Relaxed structures: amorphous Ti51Co24Cu18B7

A learned potential made each cell by melting and quenching, and DFT then relaxed it at 0 K.

A cell of the glass, with its volume free (B7Co23Cu18Ti50), relaxed in r2SCAN:
98
Lattice="10.9978 0 0 0 10.9978 0 0 0 10.9978" pbc="T T T"
Cu 9.444 4.659 0.044
B 5.518 2.348 0.231
Co 0.696 5.814 0.158
Co 7.759 6.346 0.422
Co 0.636 8.857 0.5
Ti 0.879 0.253 0.59
Ti 3.233 2.321 0.594
Co 7.611 10.812 0.888
Ti 9.32 1.818 1.038
B 6.997 2.146 1.077
Co 3.846 7.133 1.223
Ti 5.302 0.478 1.411
Ti 2.89 4.949 1.358
Cu 9.992 7.07 1.508
Ti 6.126 8.705 1.596
Ti 3.049 9.378 1.573
Ti 9.331 9.621 1.628
Cu 5.764 5.686 1.71
Cu 0.957 2.268 2.061
Ti 0.02 4.741 2.161
Ti 5.323 3.301 2.31
Cu 8.058 3.983 2.278
Ti 1.477 7.233 2.384
B 10.673 0.68 2.482
Cu 3.049 0.793 2.79
Co 7.462 1.476 2.831
Ti 7.896 6.629 2.798
B 6.988 10.541 2.769
Cu 0.495 9.623 2.898
Ti 4.59 7.431 3.394
Co 4.91 10.13 3.375
Co 3.743 5.228 3.668
B 1.762 5.407 3.763
Co 7.036 8.925 3.808
Ti 9.123 0.061 3.887
Co 5.141 1.661 3.882
Ti 10.169 2.783 3.935
Ti 2.294 3.11 3.929
Cu 9.362 8.298 3.994
Cu 6.279 5.171 4.072
Cu 2.645 9.543 4.131
Ti 0.93 0.688 4.445
Co 8.786 5.054 4.516
Ti 10.814 6.246 4.491
Ti 7.577 2.841 4.752
Ti 6.623 0.168 5.002
Ti 4.654 3.552 5.155
Ti 2.426 7.265 5.178
Cu 7.266 7.126 5.294
Ti 3.709 0.596 5.481
Ti 5.011 8.928 5.47
Ti 0.155 9.184 5.521
B 0.662 2.532 5.846
Ti 4.888 6.319 6.078
Cu 8.374 9.501 6.06
Ti 1.779 4.696 6.232
Ti 9.793 1.231 6.325
Co 2.702 2.469 6.482
Ti 9.861 4.084 6.499
Co 5.965 2.004 6.557
Ti 7.158 4.797 6.63
Co 2.144 9.471 6.634
Ti 9.402 7.041 6.708
B 7.968 2.627 7.019
Ti 1.202 0.699 7.282
Cu 5.531 10.503 7.265
Co 3.156 6.031 7.74
Ti 1.065 7.28 7.672
Ti 6.593 8.004 7.743
Co 10.502 9.814 7.713
Ti 7.688 0.468 7.811
Ti 4.26 3.825 7.793
Co 0.567 3.057 7.902
Ti 3.743 8.341 7.944
Cu 3.428 10.949 8.132
Co 5.787 5.592 8.388
Co 8.66 8.611 8.449
Co 6.729 3.338 8.509
Cu 10.719 5.221 8.794
Ti 9.124 2.682 9.041
Ti 8.206 5.874 9.033
Ti 5.159 1.612 9.082
Cu 2.495 2.008 9.132
Ti 2.21 4.625 9.33
Ti 1.427 9.666 9.352
Co 0.027 1.13 9.489
Ti 6.207 10.281 9.78
Ti 9.432 10.633 9.945
Ti 10.331 7.628 9.972
Co 7.294 1.482 10.212
Ti 5.295 6.48 10.325
Co 4.523 3.931 10.364
Ti 2.299 7.247 10.434
Cu 3.438 0.025 10.533
Cu 4.421 8.818 10.487
Ti 0.507 3.225 10.626
Ti 7.786 8.377 10.561
Ti 6.965 4.034 10.777

A cell of the glass, with its volume free (B7Co25Cu18Ti52), relaxed in r2SCAN:
102
Lattice="11.1519 0 0 0 11.1519 0 0 0 11.1519" pbc="T T T"
Co 0.122 1.316 0.044
Ti 7.622 10.462 0.051
Co 0.036 5.604 0.296
Ti 1.445 7.716 0.303
Ti 5.174 4.18 0.354
Ti 10.478 9.874 0.437
Cu 1.288 3.392 0.459
Co 3.88 0.548 0.709
B 7.423 7.17 0.702
B 1.916 1.401 1.033
Cu 3.929 6.779 1.046
Ti 8.773 1.704 1.125
B 5.614 10.902 1.101
B 6.227 6.056 1.252
Co 3.509 9.212 1.403
Co 6.298 1.706 1.524
Co 8.557 8.67 1.597
Ti 5.835 8.506 1.772
Ti 1.94 5.331 1.899
B 1.106 9.345 1.933
Ti 3.725 2.501 2.029
Ti 10.146 4.45 2.027
Co 0.308 0.233 2.064
Ti 7.139 3.956 2.17
Ti 10.826 7.469 2.333
Cu 7.222 10.714 2.397
Ti 2.395 11.06 2.829
Ti 1.215 2.599 2.894
Ti 7.758 6.655 2.924
Ti 4.969 5.727 3.23
Ti 2.414 7.903 3.207
Ti 9.538 10.438 3.177
Ti 5.011 0.133 3.343
Cu 9.973 1.847 3.255
Co 5.497 3.082 3.647
Co 3.2 4.197 3.722
Ti 7.5 1.518 3.923
Co 1.015 5.429 3.93
Co 0.463 9.519 3.922
Co 8.454 3.752 3.995
Co 9.276 8.219 4.077
Cu 4.482 8.895 4.121
Cu 9.78 5.827 4.235
Ti 7.031 9.378 4.545
Ti 10.748 3.623 4.749
Ti 3.265 1.829 4.87
Co 6.831 5.196 4.911
Ti 0.375 0.792 5.108
Ti 0.272 7.526 5.176
Cu 2.579 10.394 5.245
Co 5.489 1.355 5.416
Ti 2.702 5.872 5.496
Co 1.736 3.426 5.551
Co 9.248 1.971 5.696
Ti 5.466 7.165 5.748
Ti 4.809 4.201 5.803
Ti 8.234 6.978 5.866
Ti 9.438 9.709 5.961
Co 7.039 3.02 6.064
Cu 3.096 8.255 6.208
Cu 7.505 0.355 6.293
Cu 8.949 4.487 6.342
Ti 4.865 10.512 6.384
Cu 0.268 5.305 6.572
Co 7.303 8.969 6.841
Ti 0.72 9.621 6.897
Cu 2.309 1.182 7.288
Ti 10.876 2.845 7.401
Cu 9.715 0.502 7.486
Ti 2.44 3.941 7.714
Ti 5.244 2.081 7.756
Ti 6.666 4.885 7.813
Ti 10.238 7.231 7.791
Ti 4.08 6.118 7.954
Ti 1.674 7.129 8.226
Cu 5.394 8.385 8.239
Ti 2.897 9.67 8.385
Ti 8.014 2.443 8.46
Cu 7.692 7.143 8.49
Ti 6.896 10.707 8.533
Cu 9.14 5.021 8.65
Ti 9.379 9.453 8.863
Co 4.104 0.281 9.027
Cu 0.351 5.104 9.04
Ti 0.497 0.348 9.089
Co 4.493 4.062 9.133
Co 0.991 2.725 9.239
Co 0.563 9.008 9.429
B 6.408 3.479 9.654
Cu 9.221 0.766 9.908
Co 3.321 7.915 9.99
Ti 3.016 2.148 10.094
Ti 2.678 5.223 10.285
Ti 5.557 6.734 10.274
Ti 5.843 1.351 10.397
Ti 10.142 3.348 10.444
Co 7.231 8.476 10.372
Ti 4.994 9.691 10.45
Ti 9.626 7.261 10.774
Ti 7.863 5.119 10.859
B 7.18 3.011 11.129
Ti 2.055 10.45 11.146

A cell of the glass, with its volume free (B7Co23Cu18Ti50), relaxed in r2SCAN:
98
Lattice="10.9882 0 0 0 10.9882 0 0 0 10.9882" pbc="T T T"
Cu 5.093 1.457 0.067
Ti 6.834 10.451 0.052
Co 9.725 6.022 0.216
Co 7.911 7.962 0.232
Ti 4.058 9.171 0.151
Co 7.499 2.568 0.255
Co 9.333 10.018 0.52
Cu 5.389 4.003 0.646
B 9.583 2.623 0.711
Co 2.01 2.358 0.764
Ti 1.014 9.785 0.888
Co 10.814 0.92 1.017
Ti 1.223 6.97 1.026
Ti 0.243 4.158 1.164
Cu 2.852 4.82 1.18
Co 3.28 0.019 1.348
Ti 4.762 6.625 1.299
B 6.099 8.622 1.273
Ti 9.712 7.948 1.733
Ti 8.388 4.317 1.869
Ti 8.326 1.08 1.971
Ti 3.811 2.63 2.13
Co 6.244 2.347 2.313
Cu 7.168 6.76 2.266
Ti 5.404 10.936 2.402
Ti 1.829 0.686 2.938
Cu 10.461 5.839 2.876
Ti 7.697 9.594 2.912
Co 1.534 3.475 2.987
Cu 5.61 4.576 3.021
Ti 2.864 8.691 2.957
Ti 10.47 2.328 3.129
Ti 10.349 10.359 3.057
Co 0.658 8.179 3.19
Ti 5.531 8.425 3.539
Ti 2.068 5.8 3.586
Co 4.319 6.496 3.572
B 6.874 1.021 3.77
B 8.739 5.347 3.992
Cu 8.793 7.49 4.065
Co 3.694 10.677 4.125
Ti 7.673 3.218 4.321
Ti 4.774 1.899 4.5
Co 3.539 4.077 4.542
Co 0.102 0.636 4.923
Ti 6.792 6.086 4.912
Ti 10.54 4.372 5.037
Ti 8.581 0.678 5.095
Ti 1.793 2.409 5.106
Co 9.971 9.355 5.153
Ti 0.09 7.202 5.34
Ti 1.581 10.017 5.344
Co 6.103 10.782 5.272
Co 5.709 4 5.499
Ti 4.135 6.152 5.849
Ti 4.263 9.092 5.852
Cu 1.776 5.151 6.026
Ti 7.602 9.034 5.96
Co 8.85 5.91 6.055
Co 10.155 2.349 6.151
Co 3.853 0.693 6.393
Co 2.288 7.551 6.471
Ti 6.274 1.968 6.744
Ti 3.621 3.191 6.956
B 7.58 0.025 7.141
Ti 8.507 3.837 7.107
Ti 9.937 10.746 7.21
Cu 6.115 7.563 7.311
Cu 9.545 7.984 7.271
B 8.495 1.506 7.489
Ti 5.987 4.996 7.474
Ti 1.447 1.137 7.598
Ti 0.671 3.632 7.678
Ti 0.901 8.865 7.787
Ti 0.153 6.148 8.094
Cu 3.073 10.13 8.088
Ti 5.623 10.206 8.111
B 10.036 2.088 8.16
Cu 2.842 5.365 8.198
Ti 3.694 7.758 8.348
Cu 4.415 1.471 8.677
Ti 8.245 6.34 8.686
Co 6.914 0.97 8.928
Ti 8.175 9.424 8.91
Ti 6.371 3.235 9.359
Cu 0.069 10.603 9.643
Cu 4.989 5.484 9.678
Ti 9.358 4.084 9.914
Ti 6.08 7.87 9.912
Ti 8.978 1.098 9.971
Ti 3.227 3.444 9.991
Cu 1.121 4.997 10.043
Ti 10.328 8.085 10.035
Co 1.803 8.665 9.952
Ti 0.445 2.235 10.072
Ti 2.6 0.461 10.17
Cu 3.026 6.575 10.399
Cu 7.175 5.539 10.921

A cell of the glass, with its volume free (B7Co25Cu18Ti52), relaxed in r2SCAN:
102
Lattice="11.1214 0 0 0 11.1214 0 0 0 11.1214" pbc="T T T"
Co 10.383 10.884 -0.001
Cu 1.064 1.514 0.241
B 1.219 7.745 0.153
Co 8.03 10.681 0.365
Ti 3.935 1.126 0.526
Ti 2.753 6.06 0.482
Cu 5.681 3.185 0.668
Co 3.309 8.287 0.65
Ti 10.276 8.71 0.708
B 4.326 10.058 0.698
Ti 9.59 1.864 0.78
Ti 9.2 5.994 0.775
Cu 0.072 3.881 0.867
Ti 6.092 6.043 1.194
Co 0.33 6.389 1.59
Cu 7.258 1.819 1.652
Co 3.834 4.18 1.704
Co 7.954 4.312 1.713
Cu 7.816 8.245 1.695
Ti 6.108 10.792 1.973
Cu 5.22 8.441 2.053
Ti 0.45 10.959 2.167
Ti 1.588 8.19 2.453
Ti 2.31 2.17 2.582
Ti 8.992 10.628 2.624
Co 11.035 2.176 2.794
Ti 1.658 4.729 2.828
Ti 3.298 10.507 2.756
Cu 4.843 1.874 2.972
Cu 10.266 4.619 2.986
Ti 3.846 6.292 3.046
Co 10.036 8.283 2.974
Ti 6.03 4.1 3.166
Ti 8.423 6.247 3.498
Ti 8.726 2.826 3.551
Co 6.112 6.752 3.633
B 3.822 3.773 3.682
Co 7.452 0.739 3.93
Cu 7.145 9.1 3.859
Co 1.517 0.666 4.163
Ti 0.165 6.557 4.44
Cu 0.514 9.556 4.43
Ti 4.562 8.564 4.497
Ti 10.14 0.664 4.722
Ti 5.464 0.195 4.765
Co 2.509 7.365 4.825
Ti 0.528 3.06 5.062
Co 2.612 4.213 5.127
Co 7.125 4.718 5.081
Ti 9.394 8.635 5.122
Co 2.797 9.957 5.138
Co 5.061 3.227 5.33
Ti 3.182 1.849 5.378
Ti 4.815 5.689 5.647
Ti 7.3 2.39 5.983
Ti 9.226 4.496 5.996
Cu 6.325 8.873 6.121
Ti 7.517 6.667 6.19
Ti 7.951 10.737 6.231
Ti 1.155 0.453 6.53
Co 10.193 6.697 6.452
Ti 2.062 5.871 6.671
Ti 1.016 8.446 6.695
Ti 3.987 10.649 6.921
Co 10.386 10.293 6.977
Ti 9.705 1.744 7.197
Ti 3.95 8.003 7.155
Cu 5.401 1.573 7.394
Co 1.443 2.733 7.42
Ti 3.734 3.696 7.501
Cu 0.016 4.645 7.517
Cu 8.846 8.407 7.562
Ti 6.534 4.559 7.787
B 7.472 0.859 8.001
Co 4.332 5.921 8.039
B 0.294 6.63 8.098
B 8.594 3.575 8.218
Co 6.143 10.308 8.167
Co 2.076 9.938 8.287
Ti 6.513 7.941 8.434
B 7.226 2.464 8.51
Ti 9.031 5.914 8.652
Ti 2.802 1.382 8.886
Co 2.108 4.86 9.029
Ti 0.227 0.328 9.111
Ti 2.259 7.496 9.201
Ti 10.838 8.503 9.201
Ti 8.612 10.296 9.175
Ti 10.794 3.139 9.42
Co 8.874 1.691 9.543
Cu 5.049 2.702 9.512
Ti 4.127 9.875 9.538
Cu 6.818 6.042 9.995
Cu 4.664 7.259 10.068
Ti 6.455 0.772 10.15
Co 8.527 7.903 10.175
Cu 4.619 4.861 10.261
Ti 0.297 5.844 10.258
Ti 7.832 3.713 10.421
Ti 2.441 3.463 10.808
Ti 6.38 8.98 10.891
Ti 1.854 10.02 11.102

A cell of the glass, with its volume free (B7Co23Cu18Ti50), relaxed in r2SCAN:
98
Lattice="10.9905 0 0 0 10.9905 0 0 0 10.9905" pbc="T T T"
Co 8.81 3.173 0.064
Cu 4.471 10.533 0.098
Ti 3.477 4.232 0.264
Ti 6.317 4.662 0.296
Cu 10.35 6.976 0.291
Ti 3.575 7.919 0.589
Co 0.532 9.77 0.63
Cu 1.013 5.28 0.659
Ti 6.871 9.952 0.668
Cu 8.041 0.996 0.927
Ti 6.136 7.242 1.001
Cu 3.409 1.707 1.053
Co 1.074 1.102 1.708
Ti 8.524 5.974 1.676
Ti 10.173 3.613 1.802
Ti 9.508 8.967 1.783
B 4.683 5.628 1.905
Cu 1.201 7.862 1.87
Co 4.992 3.516 2.082
Cu 5.457 1.052 2.23
Ti 7.349 2.994 2.226
Cu 2.645 5.975 2.201
Ti 2.828 10.186 2.264
Ti 1.809 3.439 2.475
Ti 10.026 0.712 2.557
Cu 5.309 9.611 2.553
Co 7.413 8.195 2.657
Co 10.777 6.114 2.845
Co 0.638 9.873 3.178
Ti 7.491 0.064 3.483
Ti 6.404 5.49 3.542
Ti 4.459 7.507 3.463
Co 3.729 2.147 3.65
Co 8.665 4.544 3.657
B 10.762 8.07 3.693
Co 0.142 2.442 3.929
Ti 3.823 4.575 4.085
Co 9.241 9.347 4.194
Ti 1.848 0.84 4.323
Ti 8.811 6.878 4.301
Ti 1.792 7.102 4.341
Ti 8.839 2.516 4.729
Ti 5.996 2.657 4.67
Co 3.008 9.251 4.693
Ti 4.666 0.076 4.763
B 2.01 3.175 4.759
Ti 0.04 4.643 4.784
Ti 6.809 8.725 4.893
Ti 9.925 0.24 5.194
Co 3.823 6.766 5.626
Ti 0.661 9.459 5.564
Co 10.734 7.242 5.701
Co 6.116 6.731 5.954
Ti 3.54 2.442 6.242
Ti 7.491 4.698 6.289
Co 4.982 4.647 6.354
Ti 0.587 2.092 6.465
Ti 2.473 5.01 6.463
Ti 7.111 10.958 6.471
Ti 4.608 9.132 6.662
Cu 9.16 9.168 6.684
Co 8.302 6.922 6.75
Co 8.16 2.168 6.933
B 4.69 0.463 7.028
Ti 2.41 0.015 7.131
Cu 9.882 3.932 7.118
Ti 1.878 7.873 7.241
Cu 0.335 5.707 7.504
Co 6.744 8.623 7.517
Ti 5.979 2.243 7.593
Cu 9.587 0.447 7.718
B 8.829 5.498 8.12
Ti 4.236 6.855 8.101
Ti 1.689 3.248 8.443
Ti 0.257 9.833 8.532
Ti 4.543 4.151 8.671
Ti 9.843 7.443 8.663
Ti 6.832 6.452 8.837
Cu 5.679 10.737 8.787
B 0.895 1.103 8.864
Co 10.208 2.365 9.002
Ti 7.908 3.619 8.955
Cu 3.337 9.321 9.039
Ti 3.681 1.472 9.099
Ti 8.209 9.639 9.089
Cu 2.218 5.612 9.295
Cu 7.807 1.117 9.394
Ti 10.429 4.722 9.747
Cu 5.613 8.528 9.781
Ti 1.353 7.894 10.135
Co 8.393 5.677 10.297
Co 4.654 6.111 10.336
B 10.114 8.973 10.381
Ti 1.995 10.961 10.513
Ti 10.117 0.521 10.574
Ti 5.775 2.01 10.738
Ti 1.039 2.596 10.854
Co 8.201 8.104 10.859

A cell of the glass, with its volume free (B7Co25Cu18Ti52), relaxed in r2SCAN:
102
Lattice="11.1302 0 0 0 11.1302 0 0 0 11.1302" pbc="T T T"
Ti 5.532 1.568 0.175
Ti 2.857 1.782 0.159
Ti 7.659 5.204 0.208
Co 1.941 10.637 0.163
Co 0.538 2.973 0.452
Ti 4.46 4.03 0.491
Co 9.269 9.676 0.54
Co 2.818 7.016 0.665
Ti 9.341 7.366 1.026
Ti 10.286 0.872 1.09
Co 9.293 3.312 1.238
B 6.037 9.353 1.181
Ti 7.442 0.114 1.553
Cu 6.747 7.245 1.676
B 7.71 9.013 1.725
Co 0.155 9.82 1.744
Ti 4.354 10.847 1.845
Co 2.167 3.675 1.962
Ti 6.817 3.01 2.067
Ti 0.41 5.587 2.088
Cu 4.607 8.068 2.185
Ti 2.097 8.705 2.185
Cu 5.853 5.263 2.3
Ti 1.659 0.668 2.353
Ti 3.341 5.859 2.61
Ti 3.955 2.419 2.714
Cu 0.071 2.789 2.871
Ti 8.99 4.698 2.947
Co 10.708 7.732 3.024
Co 8.886 1.65 3.118
Ti 9.239 9.86 3.197
Co 5.894 1.022 3.295
Ti 6.301 9.492 3.575
Ti 8.289 7.33 3.669
Co 1.588 6.861 4.014
B 7.644 0.219 4.053
Ti 1.787 4.417 4.323
Co 5.717 6.86 4.295
Cu 1.107 9.404 4.284
Ti 11.005 0.43 4.45
Co 7.243 4.857 4.406
Ti 3.572 11.043 4.392
Ti 4.897 4.48 4.571
Ti 3.615 8.161 4.637
Ti 7.246 2.54 4.842
Cu 10.513 5.79 4.79
Cu 1.828 1.963 4.928
Co 4.527 2.27 5.133
Ti 10.1 3.055 5.097
Co 9.028 0.757 5.49
Co 8.096 9.717 5.549
Ti 10.265 8.437 5.551
Ti 6.128 0.41 5.927
Co 8.027 6.97 5.895
B 6.303 5.791 6.056
Ti 6.05 8.27 6.171
Ti 1.465 6.905 6.347
Co 4.356 10.248 6.406
Ti 8.318 4.655 6.464
Cu 3.129 3.762 6.618
Cu 0.765 4.345 6.616
Ti 1.62 10.136 6.737
Ti 4.15 6.182 6.768
Ti 3.328 1.309 6.919
Ti 5.788 3.523 7.116
Co 3.196 8.352 7.139
Ti 0.216 1.492 7.151
Cu 10.078 6.219 7.198
Cu 9.856 10.473 7.33
Ti 8.45 1.833 7.513
B 2.29 5.166 7.844
Ti 8.434 8.246 7.904
Cu 10.235 3.686 8.022
Cu 6.664 10.179 7.99
Ti 6.617 6.105 8.378
Ti 0.107 8.151 8.37
Cu 6.239 1.346 8.738
Ti 5.069 8.29 8.698
Co 0.629 5.731 8.835
Co 1.85 0.823 8.9
Ti 4.102 10.88 8.919
Cu 8.262 4.288 8.977
Cu 4.056 4.784 8.973
Cu 4.031 2.415 9.121
Ti 1.454 3.183 9.085
Ti 2.667 6.994 9.131
Co 2.133 9.357 9.115
Co 10.305 1.646 9.439
Co 9.193 6.611 9.573
Cu 6.133 3.68 9.788
Ti 8.365 10.763 9.811
Ti 11.109 10.417 9.85
B 9.562 8.561 9.997
Ti 7.179 8.331 10.521
Co 5.939 10.491 10.531
B 0.794 1.289 10.592
Ti 10.396 4.729 10.556
Ti 8.218 2.276 10.655
Ti 5.006 6.439 10.849
Ti 0.629 7.719 11.025
Ti 3.897 9.004 11.005
Ti 1.997 4.995 11.075
